Relaxed point defects in In7AlSb8 (F-43m)

Each is one defect in a periodic cell, named by the atoms that it adds and removes. Nearby atoms may have rearranged, and its site needn't be the most stable one. Unless it was free, the lattice is the bulk crystal's, which may come from another functional.

Fe in place of one Al atom (Al3FeIn28Sb32, charge -1, atomic moments summing to 3.5 μB), loosely relaxed in r2SCAN+rVV10:
64
Lattice="0 12.9466 0 -12.9466 0 0 0 0 12.9466" pbc="T T T"
In -6.479 6.461 0.013
Al -0.005 6.48 0.005
Al -6.46 12.939 0.002
Sb -11.376 4.909 1.549
Sb -8.033 1.569 1.553
Sb -1.616 1.62 1.618
Sb -4.841 4.853 1.631
Sb -1.571 8.036 1.566
Sb -8.091 8.097 1.63
Sb -11.325 11.329 1.618
Sb -4.903 11.37 1.567
In -9.699 0.013 3.231
In -12.927 3.243 3.228
In -6.494 3.248 3.247
In -9.7 6.441 3.243
In -0.002 9.705 3.231
In -3.234 12.941 3.233
In -3.264 6.529 3.264
In -6.421 9.679 3.264
Sb -1.628 4.851 4.839
Sb -8.093 11.313 4.846
Sb -11.38 1.563 4.909
Sb -4.861 1.611 4.859
Sb -7.99 4.959 4.921
Sb -11.333 8.081 4.857
Sb -1.568 11.373 4.904
Sb -4.981 7.957 4.984
In -9.684 3.266 6.421
In -3.259 9.682 6.426
In -3.245 3.245 6.489
Fe -6.496 6.441 6.497
In -0.013 6.462 6.476
In -9.699 9.69 6.494
In -6.481 12.932 6.479
Al -0.001 12.942 6.462
Sb -1.554 1.571 8.034
Sb -4.925 4.954 7.986
Sb -7.997 7.997 7.988
Sb -11.374 11.388 8.035
Sb -8.081 1.644 8.084
Sb -11.303 4.867 8.088
Sb -1.63 8.093 8.093
Sb -4.85 11.311 8.092
In -9.694 0.01 9.696
In -3.233 0.011 9.696
In -12.933 3.25 9.697
In -6.413 3.262 9.688
In -3.249 6.436 9.697
In -9.693 6.539 9.694
In -12.933 9.708 9.698
In -6.503 9.684 9.691
Sb -11.329 1.614 11.327
Sb -8.086 4.863 11.3
Sb -4.865 8.076 11.326
Sb -1.618 11.326 11.321
Sb -4.903 1.56 11.384
Sb -1.552 4.911 11.377
Sb -11.39 8.041 11.394
Sb -8.032 11.386 11.375
In -9.696 3.247 12.93
In -3.228 3.244 12.932
In -9.699 9.713 12.936
In -3.237 9.702 12.939
In -0.001 12.942 12.943

Fe in place of one Al atom (Al3FeIn28Sb32, charge +1, atomic moments summing to 2.4 μB), relaxed in r2SCAN+rVV10:
64
Lattice="0 12.9466 0 -12.9466 0 0 0 0 12.9466" pbc="T T T"
Al -0.01 6.482 0.011
In -3.233 9.711 0.003
Al -6.457 12.936 0.004
Sb -8.03 1.573 1.56
Sb -1.623 1.619 1.618
Sb -11.373 4.906 1.556
Sb -4.853 4.863 1.626
Sb -1.573 8.037 1.572
Sb -8.086 8.092 1.631
Sb -11.317 11.322 1.62
Sb -4.907 11.369 1.571
In -9.693 0.019 3.23
In -12.924 3.243 3.23
In -6.477 3.258 3.246
In -9.69 6.454 3.245
In -0.003 9.713 3.228
In -3.233 12.938 3.231
In -3.26 6.53 3.262
In -6.422 9.684 3.261
Sb -1.626 4.86 4.849
Sb -11.392 1.547 4.911
Sb -4.857 1.62 4.858
Sb -8.011 4.936 4.948
Sb -11.324 8.088 4.855
Sb -8.086 11.314 4.852
Sb -1.572 11.37 4.903
Sb -4.988 7.95 4.995
In -9.7 3.248 6.426
In -3.258 9.682 6.413
In -6.477 0.001 6.475
In -3.238 3.254 6.484
Fe -6.508 6.435 6.501
In -12.943 6.471 6.475
In -9.687 9.695 6.489
Al -0.01 12.931 6.46
Sb -1.558 1.568 8.034
Sb -4.928 4.949 7.994
Sb -8.005 7.992 8.002
Sb -11.373 11.384 8.033
Sb -8.089 1.634 8.086
Sb -11.314 4.857 8.087
Sb -1.625 8.098 8.087
Sb -4.85 11.315 8.08
In -9.694 0 9.696
In -3.232 0.019 9.696
In -12.939 3.245 9.697
In -6.426 3.259 9.681
In -9.699 6.523 9.692
In -3.238 6.46 9.689
In -12.923 9.716 9.7
In -6.476 9.695 9.684
Sb -11.325 1.613 11.326
Sb -8.09 4.857 11.301
Sb -4.858 8.083 11.325
Sb -1.623 11.325 11.323
Sb -4.913 1.561 11.381
Sb -1.559 4.908 11.373
Sb -11.394 8.03 11.393
Sb -8.031 11.377 11.369
In -12.94 0 12.942
In -9.693 3.246 12.936
In -3.232 3.247 12.924
In -6.481 6.467 12.941
In -9.695 9.71 12.924

Fe in place of one Al atom (Al3FeIn28Sb32, charge +3, atomic moments summing to 3.6 μB), loosely relaxed in r2SCAN+rVV10:
64
Lattice="0 12.9466 0 -12.9466 0 0 0 0 12.9466" pbc="T T T"
Al -6.456 0 0.004
In 0.001 0 -0.001
Al -12.945 6.486 0.003
In -6.482 6.473 0.006
Sb -8.036 1.573 1.562
Sb -1.622 1.619 1.621
Sb -4.851 4.849 1.62
Sb -11.371 4.902 1.556
Sb -1.574 8.042 1.566
Sb -8.104 8.094 1.627
Sb -11.325 11.327 1.622
Sb -4.901 11.366 1.565
In -9.687 0.023 3.231
In -12.916 3.248 3.225
In -6.471 3.248 3.242
In -9.7 6.463 3.241
In -3.236 6.512 3.247
In -12.945 9.716 3.225
In -6.431 9.704 3.245
In -3.226 12.939 3.226
Sb -11.377 1.563 4.907
Sb -4.862 1.603 4.855
Sb -1.62 4.851 4.85
Sb -11.34 8.074 4.855
Sb -8.088 11.314 4.856
Sb -1.569 11.371 4.897
Sb -7.977 4.964 4.959
Sb -5.001 7.941 4.994
In -9.683 3.262 6.444
In -3.242 9.702 6.43
In -6.463 0.003 6.49
In -3.231 3.239 6.463
In -12.943 6.478 6.49
Fe -6.485 6.459 6.501
In -9.704 9.703 6.465
Al -12.942 12.945 6.455
Sb -1.563 1.565 8.034
Sb -4.943 4.938 7.981
Sb -8.005 7.998 7.988
Sb -11.376 11.374 8.033
Sb -8.094 1.622 8.091
Sb -11.322 4.849 8.092
Sb -1.638 8.089 8.089
Sb -4.851 11.308 8.09
In -3.222 0.019 9.698
In -12.945 3.242 9.704
In -6.428 3.257 9.7
In -9.691 6.517 9.704
In -3.245 6.461 9.698
In -12.93 9.72 9.695
In -6.48 9.702 9.698
In -9.7 12.942 9.7
Sb -11.341 1.598 11.32
Sb -8.107 4.837 11.314
Sb -4.872 8.072 11.328
Sb -1.625 11.318 11.319
Sb -4.906 1.557 11.378
Sb -1.559 4.909 11.371
Sb -11.39 8.04 11.379
Sb -8.034 11.385 11.372
In -9.714 3.224 12.943
In -3.218 3.249 12.922
In -9.7 9.731 12.922
In -3.232 9.709 12.942

Fe in place of one Al atom (Al3FeIn28Sb32, charge -3, atomic moments summing to 2.3 μB), relaxed in r2SCAN+rVV10:
64
Lattice="0 12.9466 0 -12.9466 0 0 0 0 12.9466" pbc="T T T"
In -6.473 6.467 0.006
Al -0.005 6.468 0.003
In -3.246 9.697 0.006
Al -6.474 12.938 0.004
Sb -11.374 4.918 1.55
Sb -8.023 1.568 1.551
Sb -1.622 1.622 1.621
Sb -4.855 4.847 1.643
Sb -1.555 8.036 1.555
Sb -8.093 8.088 1.64
Sb -11.321 11.322 1.621
Sb -4.907 11.387 1.556
In -9.695 0.007 3.239
In -12.936 3.248 3.239
In -0.006 9.694 3.247
In -3.25 12.938 3.249
In -6.54 3.257 3.276
In -9.686 6.405 3.273
In -3.261 6.533 3.26
In -6.41 9.682 3.261
Sb -11.387 1.556 4.91
Sb -4.857 1.633 4.859
Sb -1.644 4.846 4.854
Sb -11.31 8.088 4.855
Sb -8.096 11.3 4.854
Sb -1.556 11.386 4.904
Sb -7.963 4.983 4.97
Sb -4.967 7.976 4.966
In -9.674 3.269 6.396
In -3.261 9.683 6.408
In -3.276 3.256 6.542
Fe -6.466 6.473 6.465
In -0.007 6.468 6.469
In -9.685 9.667 6.541
In -6.476 12.935 6.472
Al -0.005 12.935 6.471
Sb -1.549 1.565 8.022
Sb -4.97 4.984 7.963
Sb -7.957 7.972 7.959
Sb -11.374 11.393 8.023
Sb -8.081 1.647 8.08
Sb -11.296 4.862 8.078
Sb -1.641 8.088 8.092
Sb -4.856 11.301 8.092
In -9.695 0.001 9.695
In -3.241 0.007 9.692
In -12.942 3.247 9.692
In -6.398 3.269 9.672
In -3.274 6.407 9.686
In -9.672 6.545 9.67
In -12.936 9.703 9.694
In -6.538 9.668 9.685
Sb -11.32 1.625 11.318
Sb -8.082 4.861 11.295
Sb -4.855 8.09 11.312
Sb -1.618 11.328 11.32
Sb -4.911 1.556 11.385
Sb -1.549 4.918 11.372
Sb -11.385 8.032 11.384
Sb -8.022 11.392 11.373
In -12.943 0.001 12.945
In -9.695 3.246 12.943
In -3.241 3.249 12.934
In -9.695 9.703 12.935

Fe in place of one Al atom (Al3FeIn28Sb32, charge -2, atomic moments summing to 2.8 μB), loosely relaxed in r2SCAN+rVV10:
64
Lattice="0 12.9466 0 -12.9466 0 0 0 0 12.9466" pbc="T T T"
In -6.478 6.461 0.013
Al 0 6.48 -0.001
In -3.245 9.698 0
Al -6.463 12.942 -0.001
Sb -8.029 1.567 1.553
Sb -1.619 1.619 1.618
Sb -4.848 4.844 1.638
Sb -11.375 4.914 1.554
Sb -1.568 8.031 1.568
Sb -8.095 8.091 1.638
Sb -11.327 11.325 1.618
Sb -4.913 11.373 1.567
In -9.697 0.01 3.232
In -12.931 3.245 3.232
In -0.001 9.701 3.24
In -3.24 12.939 3.236
In -6.527 3.258 3.27
In -9.683 6.416 3.27
In -3.271 6.53 3.271
In -6.412 9.67 3.273
Sb -1.638 4.842 4.847
Sb -8.099 11.305 4.848
Sb -11.383 1.559 4.906
Sb -4.856 1.618 4.856
Sb -11.322 8.084 4.862
Sb -1.568 11.375 4.909
Sb -7.955 4.988 4.969
Sb -4.989 7.951 4.992
In -9.671 3.273 6.391
In -3.271 9.673 6.411
In -3.267 3.257 6.529
Fe -6.482 6.462 6.48
In -0.013 6.462 6.472
In -9.686 9.679 6.532
In -6.477 12.932 6.471
Al -0.001 12.943 6.463
Sb -1.551 1.568 8.033
Sb -4.97 4.988 7.953
Sb -7.955 7.975 7.954
Sb -11.378 11.395 8.035
Sb -8.08 1.65 8.079
Sb -11.294 4.862 8.08
Sb -1.636 8.091 8.093
Sb -4.851 11.308 8.095
In -9.69 0.016 9.692
In -3.236 0.01 9.695
In -12.929 3.253 9.693
In -6.392 3.273 9.67
In -3.268 6.414 9.68
In -9.671 6.553 9.669
In -12.935 9.706 9.694
In -6.528 9.676 9.682
Sb -11.327 1.617 11.329
Sb -8.083 4.861 11.292
Sb -4.864 8.078 11.321
Sb -1.623 11.32 11.322
Sb -4.906 1.561 11.384
Sb -1.552 4.913 11.374
Sb -11.383 8.038 11.384
Sb -8.031 11.39 11.376
In -3.232 3.248 12.933
In -9.691 3.253 12.934
In -9.695 9.709 12.936
In -0.003 12.94 12.941

Fe in place of one Al atom (Al3FeIn28Sb32, atomic moments summing to 4.1 μB), loosely relaxed in r2SCAN+rVV10:
64
Lattice="0 12.9466 0 -12.9466 0 0 0 0 12.9466" pbc="T T T"
In -6.482 6.457 0.012
Al -0.004 6.484 0.004
Al -6.46 12.941 0.005
Sb -8.034 1.573 1.557
Sb -1.616 1.617 1.615
Sb -11.372 4.91 1.556
Sb -4.845 4.85 1.624
Sb -1.574 8.043 1.569
Sb -8.089 8.095 1.625
Sb -11.324 11.327 1.616
Sb -4.901 11.37 1.569
In -9.702 0.014 3.226
In -12.929 3.238 3.224
In -6.475 3.24 3.244
In -9.704 6.468 3.243
In 0.001 9.71 3.229
In -3.231 12.942 3.229
In -3.252 6.504 3.253
In -6.438 9.691 3.254
Sb -1.624 4.848 4.844
Sb -8.092 11.321 4.847
Sb -11.382 1.56 4.905
Sb -4.861 1.603 4.861
Sb -7.994 4.949 4.925
Sb -11.34 8.08 4.863
Sb -1.57 11.371 4.899
Sb -4.991 7.949 4.994
In -9.692 3.25 6.431
In -3.251 9.691 6.438
In -3.241 3.236 6.475
Fe -6.495 6.45 6.494
In -0.009 6.455 6.478
In -9.707 9.704 6.476
In -6.481 12.933 6.481
Al -0.004 12.94 6.46
Sb -1.554 1.571 8.036
Sb -4.925 4.948 7.99
Sb -7.996 8.02 7.991
Sb -11.373 11.39 8.037
Sb -8.083 1.636 8.083
Sb -11.304 4.859 8.085
Sb -1.623 8.092 8.087
Sb -4.848 11.317 8.09
In -9.7 0.013 9.701
In -3.229 0.013 9.699
In -12.931 3.245 9.7
In -6.432 3.251 9.693
In -9.693 6.515 9.694
In -3.243 6.465 9.702
In -12.931 9.713 9.698
In -6.48 9.702 9.705
Sb -11.331 1.613 11.332
Sb -8.085 4.859 11.306
Sb -4.867 8.076 11.336
Sb -1.618 11.324 11.319
Sb -4.905 1.561 11.381
Sb -1.555 4.908 11.372
Sb -11.383 8.04 11.384
Sb -8.036 11.39 11.374
In -9.699 3.245 12.935
In -3.225 3.239 12.929
In -9.7 9.715 12.933
In -3.236 9.708 12.939
In -0.001 12.938 12.942

Fe in place of one Al atom (Al3FeIn28Sb32, charge +2, atomic moments summing to 3 μB), relaxed in r2SCAN+rVV10:
64
Lattice="0 12.9466 0 -12.9466 0 0 0 0 12.9466" pbc="T T T"
Al -0.008 6.485 0.007
In -3.229 9.712 0.002
Al -6.456 12.934 0.007
Sb -8.035 1.571 1.557
Sb -1.621 1.621 1.62
Sb -11.371 4.907 1.557
Sb -4.853 4.858 1.625
Sb -1.574 8.04 1.573
Sb -8.087 8.092 1.624
Sb -11.32 11.322 1.62
Sb -4.903 11.367 1.573
In -9.698 0.023 3.225
In -12.922 3.246 3.226
In -6.468 3.245 3.236
In -9.696 6.472 3.236
In -0.002 9.712 3.23
In -3.229 12.938 3.229
In -3.25 6.51 3.252
In -6.434 9.693 3.252
Sb -11.386 1.558 4.91
Sb -4.86 1.61 4.859
Sb -8.008 4.932 4.928
Sb -1.624 4.857 4.854
Sb -11.332 8.08 4.86
Sb -8.088 11.321 4.852
Sb -1.575 11.366 4.903
Sb -5 7.942 4.996
In -9.695 3.247 6.437
In -3.253 9.69 6.434
In -6.479 0.001 6.479
In -3.24 3.247 6.468
Fe -6.504 6.439 6.498
In -12.942 6.464 6.48
In -9.695 9.702 6.468
Al -0.008 12.935 6.456
Sb -1.56 1.572 8.032
Sb -4.935 4.937 8.005
Sb -8.006 8.008 8.006
Sb -11.371 11.382 8.032
Sb -8.089 1.631 8.09
Sb -11.31 4.855 8.09
Sb -1.623 8.093 8.088
Sb -4.852 11.32 8.087
In -9.699 0.001 9.697
In -3.225 0.023 9.697
In -12.939 3.244 9.696
In -6.436 3.248 9.696
In -9.695 6.508 9.697
In -3.238 6.473 9.695
In -12.921 9.719 9.698
In -6.469 9.704 9.696
Sb -11.326 1.617 11.325
Sb -8.09 4.854 11.309
Sb -4.861 8.08 11.331
Sb -1.62 11.325 11.323
Sb -4.91 1.557 11.385
Sb -1.559 4.907 11.369
Sb -11.387 8.033 11.385
Sb -8.035 11.383 11.369
In -12.939 0.003 12.941
In -9.697 3.243 12.938
In -3.226 3.246 12.922
In -6.481 6.464 12.944
In -9.697 9.718 12.92
